Relaxed surfaces of KWO3 (Pm-3m)

Miller indices refer to the conventional cell with roughly a = 3.9 Å. A slab's termination, or an adsorbate's site, needn't be the most stable one. Unless it was free, the lattice is the bulk crystal's, which may come from another functional.

A (310) slab (18 K, 54 O and 18 W atoms), relaxed in r2SCAN with the first 34 atoms held:
90
Lattice="7.8462 0 0 0 12.4059 0 0 0 26.7253" pbc="T T F"
O 1.962 5.583 11.502
O 5.885 5.583 11.502
O 1.962 11.786 11.502
O 5.885 11.786 11.502
O 0 3.722 12.122
W 1.962 3.722 12.122
O 3.923 3.722 12.122
W 5.885 3.722 12.122
K 0 9.925 12.122
K 3.923 9.925 12.122
O 1.962 1.861 12.742
O 5.885 1.861 12.742
O 1.962 8.064 12.742
O 5.885 8.064 12.742
O 0 0 13.363
W 1.962 0 13.363
O 3.923 0 13.363
W 5.885 0 13.363
K 0 6.203 13.363
K 3.923 6.203 13.363
O 1.962 4.342 13.983
O 5.885 4.342 13.983
O 1.962 10.545 13.983
O 5.885 10.545 13.983
K 0 2.481 14.603
K 3.923 2.481 14.603
O 0 8.684 14.603
W 1.962 8.684 14.603
O 3.923 8.684 14.603
W 5.885 8.684 14.603
O 1.962 0.62 15.224
O 5.885 0.62 15.224
O 1.962 6.823 15.224
O 5.885 6.823 15.224
O 1.962 3.456 7.22
O 1.962 10.322 7.914
O 5.885 0.006 8.124
K 0.027 8.563 8.219
K 3.896 8.563 8.219
O 4.033 2.142 8.512
O 7.736 2.142 8.512
W 1.962 2.303 8.516
W 5.885 1.806 8.718
O 1.962 0.473 8.843
O 1.962 6.894 9.101
O 5.885 6.878 9.076
K 3.946 4.959 9.348
K 7.823 4.959 9.348
W 1.962 11.049 9.519
O 3.956 11.17 9.611
O 7.813 11.17 9.611
W 5.885 11.286 9.718
O 5.885 3.022 10.217
O 1.962 3.118 10.194
O 5.885 9.368 10.157
O 1.962 9.3 10.34
W 1.962 7.42 10.839
W 5.885 7.431 10.814
O 3.932 7.451 10.886
O 7.838 7.451 10.886
K 0.087 1.205 11.034
K 3.836 1.205 11.034
K 4.01 11.201 15.691
K 7.759 11.201 15.691
O 0.009 4.955 15.839
O 3.914 4.955 15.839
W 1.962 4.975 15.911
W 5.885 4.986 15.887
O 5.885 3.106 16.385
O 5.885 9.287 16.531
O 1.962 9.383 16.509
O 1.962 3.038 16.569
W 1.962 1.119 17.007
O 0.033 1.236 17.114
O 3.89 1.236 17.114
W 5.885 1.357 17.206
K 0.023 7.447 17.377
K 3.9 7.447 17.377
O 1.962 5.528 17.649
O 5.885 5.512 17.624
O 5.885 11.932 17.883
W 1.962 10.6 18.007
W 5.885 10.103 18.209
O 0.11 10.264 18.213
O 3.813 10.264 18.213
K 3.95 3.843 18.506
K 7.819 3.843 18.506
O 1.962 12.4 18.602
O 5.885 2.084 18.811
O 5.885 8.95 19.506

A (100) slab (4 K, 12 O and 4 W atoms), relaxed in r2SCAN with the first 10 atoms held:
20
Lattice="3.9231 0 0 0 3.9231 0 0 0 29.2908" pbc="T T F"
O 1.962 0 11.703
O 0 1.962 11.703
W 1.962 1.962 11.703
K 0 0 13.665
O 1.962 1.962 13.665
O 1.962 0 15.626
O 0 1.962 15.626
W 1.962 1.962 15.626
K 0 0 17.588
O 1.962 1.962 17.588
O 1.962 0 7.708
O 0 1.962 7.708
W 1.962 1.962 7.848
K 0 0 9.722
O 1.962 1.962 9.72
O 1.962 0 19.542
O 0 1.962 19.542
W 1.962 1.962 19.604
O 1.962 1.962 21.428
K 0 0 21.625

A (210) slab (12 K, 36 O and 12 W atoms), relaxed in r2SCAN with the first 24 atoms held:
60
Lattice="7.8462 0 0 0 8.7723 0 0 0 26.0867" pbc="T T F"
K 0 1.754 11.289
K 3.923 1.754 11.289
O 1.962 6.141 11.289
O 5.885 6.141 11.289
O 1.962 0 12.166
O 5.885 0 12.166
O 0 4.386 12.166
W 1.962 4.386 12.166
O 3.923 4.386 12.166
W 5.885 4.386 12.166
O 1.962 2.632 13.043
O 5.885 2.632 13.043
K 0 7.018 13.043
K 3.923 7.018 13.043
O 0 0.877 13.921
W 1.962 0.877 13.921
O 3.923 0.877 13.921
W 5.885 0.877 13.921
O 1.962 5.263 13.921
O 5.885 5.263 13.921
K 0 3.509 14.798
K 3.923 3.509 14.798
O 1.962 7.895 14.798
O 5.885 7.895 14.798
O 1.936 3.576 7.315
K 0.022 8.538 7.588
K 3.873 5.447 8.19
O 7.774 2.501 8.726
O 5.966 6.883 8.738
O 1.888 7.024 8.721
W 2.026 2.605 8.773
O 3.984 2.614 8.765
W 5.895 2.429 8.931
O 5.826 0.626 9.082
K 0.057 5.229 9.251
O 1.972 0.824 9.37
O 5.899 3.672 10.323
W 5.865 7.725 10.311
W 1.974 7.798 10.334
O 1.948 3.558 10.356
O 3.93 7.843 10.405
O 7.829 7.901 10.417
O 5.871 1.705 15.73
O 3.906 6.134 15.669
O 0.007 6.193 15.682
O 1.976 1.591 15.764
W 5.897 6.238 15.752
W 1.942 6.31 15.776
O 5.895 4.44 16.716
K 3.98 0.034 16.836
O 1.902 4.638 17.005
W 1.972 2.835 17.156
O 0.061 2.649 17.322
W 5.949 2.658 17.313
O 2.043 7.153 17.349
O 3.851 2.762 17.36
O 5.811 7.012 17.366
K 7.796 8.589 17.896
K 3.945 5.498 18.498
O 5.859 1.687 18.771

A (310) slab (9 K, 27 O and 9 W atoms), relaxed in r2SCAN with the first 20 atoms held:
45
Lattice="3.9231 0 0 0 12.4059 0 0 0 26.105" pbc="T T F"
K 0 1.241 10.881
O 0 7.444 10.881
W 1.962 7.444 10.881
O 1.962 5.583 11.502
O 1.962 11.786 11.502
O 0 3.722 12.122
W 1.962 3.722 12.122
K 0 9.925 12.122
O 1.962 1.861 12.742
O 1.962 8.064 12.742
O 0 0 13.363
W 1.962 0 13.363
K 0 6.203 13.363
O 1.962 4.342 13.983
O 1.962 10.545 13.983
K 0 2.481 14.603
O 0 8.684 14.603
W 1.962 8.684 14.603
O 1.962 0.62 15.224
O 1.962 6.823 15.224
O 1.962 3.535 7.244
O 1.962 10.327 7.916
K 0 8.565 8.071
O 0 2.301 8.544
W 1.962 2.367 8.53
O 1.962 0.497 8.862
K 0 5.109 9.071
O 1.962 6.942 9.13
W 1.962 11.049 9.506
O 0 11.115 9.652
O 1.962 3.171 10.198
O 1.962 9.318 10.371
K 0 11.16 15.591
O 0 4.938 15.85
W 1.962 4.98 15.907
O 1.962 3.02 16.599
O 1.962 9.478 16.59
W 1.962 1.095 17.047
O 0 1.148 17.106
K 0 7.543 17.291
O 1.962 5.534 17.653
W 1.962 10.755 18.015
O 0 10.651 18.117
K 0 3.8 18.364
O 1.962 0.126 18.71

A (311) slab (18 K, 54 O and 18 W atoms), relaxed in r2SCAN with the first 32 atoms held:
90
Lattice="9.6095 0 0 -3.2032 10.6238 0 0 0 26.2057" pbc="T T F"
W 0 0 11.329
W -1.602 5.312 11.329
K 3.203 0.966 11.92
O 8.008 0.966 11.92
O 2.402 3.622 11.92
O 7.207 3.622 11.92
K 1.602 6.278 11.92
O 6.406 6.278 11.92
O 0.801 8.934 11.92
O 5.606 8.934 11.92
W 6.406 1.932 12.511
W 4.805 7.243 12.511
O 0.801 0.241 13.103
O 5.606 0.241 13.103
K 0 2.897 13.103
O 4.805 2.897 13.103
O -0.801 5.553 13.103
O 4.004 5.553 13.103
K -1.602 8.209 13.103
O 3.203 8.209 13.103
W 3.203 3.863 13.694
W 1.602 9.175 13.694
O 2.402 2.173 14.286
O 7.207 2.173 14.286
O 1.602 4.829 14.286
K 6.406 4.829 14.286
O 0.801 7.485 14.286
O 5.606 7.485 14.286
O 0 10.141 14.286
K 4.805 10.141 14.286
W 1.602 0.483 14.877
W 0 5.795 14.877
O 4.278 1.886 7.353
O 3.224 6.059 7.406
K 1.644 0.664 7.665
K -0.111 5.72 8.007
W 4.471 10.059 8.141
O 6.386 0.656 8.152
O 4.059 8.337 8.164
O -0.855 8.415 8.449
O 0.812 3.188 8.473
W 4.593 1.398 8.994
W 3.019 6.68 9.01
K 6.452 7.547 9.345
K 7.973 2.59 9.388
O 1.541 7.7 9.401
O 0.743 10.363 9.45
O 5.693 10.417 9.403
O 7.319 5.106 9.641
O 3.139 2.364 9.675
O 2.336 5.088 9.686
W 1.514 3.35 10.115
W -0.13 8.659 10.058
O 5.636 1.767 10.577
O 4.098 6.954 10.567
O 0.749 1.679 10.729
K 4.831 4.346 10.705
O -1.633 9.651 10.729
O -0.001 4.34 10.811
O -0.788 7.009 10.79
K 3.094 9.633 10.865
K 4.914 1.474 15.34
O -0.813 4.097 15.416
O -1.601 6.767 15.395
O 0.031 1.456 15.477
K 3.177 6.761 15.501
O -2.351 9.428 15.476
O 3.91 4.153 15.639
O 2.372 9.34 15.629
W 8.138 2.448 16.148
W 6.494 7.757 16.09
O 5.672 6.019 16.52
O 4.869 8.743 16.531
O 0.689 6.001 16.565
O 2.315 0.69 16.803
O 7.265 0.744 16.756
O 6.467 3.407 16.804
K 0.035 8.517 16.817
K 1.556 3.559 16.861
W 4.989 4.427 17.196
W 3.415 9.708 17.212
O 7.196 7.919 17.732
O -0.747 2.692 17.756
O 3.949 2.769 18.042
W 3.537 1.048 18.064
O 1.622 10.451 18.054
K -1.491 5.387 18.198
K 6.364 10.443 18.541
O 4.784 5.047 18.8
O 3.73 9.221 18.853

A (211) slab (7 K, 21 O and 7 W atoms), relaxed in r2SCAN with the first 13 atoms held:
35
Lattice="5.5481 0 0 0 6.795 0 0 0 26.7711" pbc="T T F"
W 0 1.132 11.784
K 0 4.53 11.784
O 2.774 4.53 11.784
O 1.387 0 12.585
O 4.161 0 12.585
O 0 2.265 13.386
K 2.774 2.265 13.386
W 2.774 5.662 13.386
O 1.387 4.53 14.186
O 4.161 4.53 14.186
K 0 0 14.987
O 2.774 0 14.987
W 0 3.397 14.987
O 0.001 6.262 7.169
K 0 2.12 8.011
O 2.774 2.244 8.637
W 0 5.554 8.765
O 1.408 4.5 9.235
O 4.141 4.499 9.235
O 0 0.057 10.059
W 2.774 3.248 10.129
K 2.774 6.784 10.189
O 1.384 2.256 10.969
O 4.164 2.256 10.969
O 1.384 2.274 15.802
O 4.164 2.274 15.802
W 2.774 1.282 16.642
K 2.774 4.541 16.582
O 0 4.473 16.712
O 1.408 0.03 17.536
O 4.141 0.031 17.536
W 0 5.771 18.006
O 2.774 2.286 18.134
K 0 2.41 18.76
O 0.001 5.063 19.602
